Relaxed crystal structures

Fe2NiP (I-4), relaxed in PBE:
{"group": "I-4", "cell": {"a": 8.987, "c": 4.375}, "sites": [["Fe", "8g", 0.0293, 0.139, 0.2342], ["Fe", "8g", 0.0789, 0.6064, 0.0204], ["Ni", "8g", 0.1748, 0.719, 0.5026], ["P", "8g", 0.043, 0.2083, 0.7366]]}
